Relaxed structures: LaNiCuSi2

Superlattices of LaNiCuSi2 and LaCoCuSi2 were built with (100) interfaces. Each has n planes of Ni and then n of Co, and n was varied. Indices refer to the conventional cell of the ordered crystal (P4/nmm). Each stands free: its atoms and lattice relaxed, so the two kinds of layer share one in-plane lattice. The two pure crystals are given unstrained, in the same structure.

La2CoNiCu2Si4 (P4mm), 1 + 1 superlattice, relaxed in PBEsol (VASP):
{"group": "P4mm", "cell": {"a": 4.087, "c": 9.621}, "sites": [["Co", "1a", 0, 0, 0.3824], ["Cu", "2c", 0, 0.5, 0.9999], ["La", "1a", 0, 0, 0.7467], ["La", "1b", 0.5, 0.5, 0.2533], ["Ni", "1b", 0.5, 0.5, 0.6186], ["Si", "1a", 0, 0, 0.1415], ["Si", "1b", 0.5, 0.5, 0.863], ["Si", "2c", 0, 0.5, 0.4973]]}

La2CoNiCu2Si4 (P21/m), 2 + 2 superlattice, relaxed in PBEsol (VASP):
{"group": "P2_1/m", "cell": {"a": 8.177, "b": 4.085, "c": 9.622, "beta": 90.05}, "sites": [["Co", "2e", 0.1271, 0.25, 0.6181], ["Cu", "2e", 0.1248, 0.75, 0.9999], ["Cu", "2e", 0.375, 0.25, 0.9996], ["La", "2e", 0.1246, 0.25, 0.2526], ["La", "2e", 0.374, 0.75, 0.7457], ["Ni", "2e", 0.3757, 0.75, 0.3818], ["Si", "2e", 0.1205, 0.75, 0.5002], ["Si", "2e", 0.1247, 0.25, 0.8593], ["Si", "2e", 0.3722, 0.25, 0.4998], ["Si", "2e", 0.3748, 0.75, 0.137]]}

LaCoCuSi2 (P4/nmm), relaxed in PBEsol (VASP):
{"group": "P4/nmm", "origin": 2, "cell": {"a": 4.088, "c": 9.588}, "sites": [["Co", "2c", 0.25, 0.25, 0.3816], ["Cu", "2a", 0.25, 0.75, 0], ["La", "2c", 0.25, 0.25, 0.7471], ["Si", "2b", 0.25, 0.75, 0.5], ["Si", "2c", 0.25, 0.25, 0.1406]]}
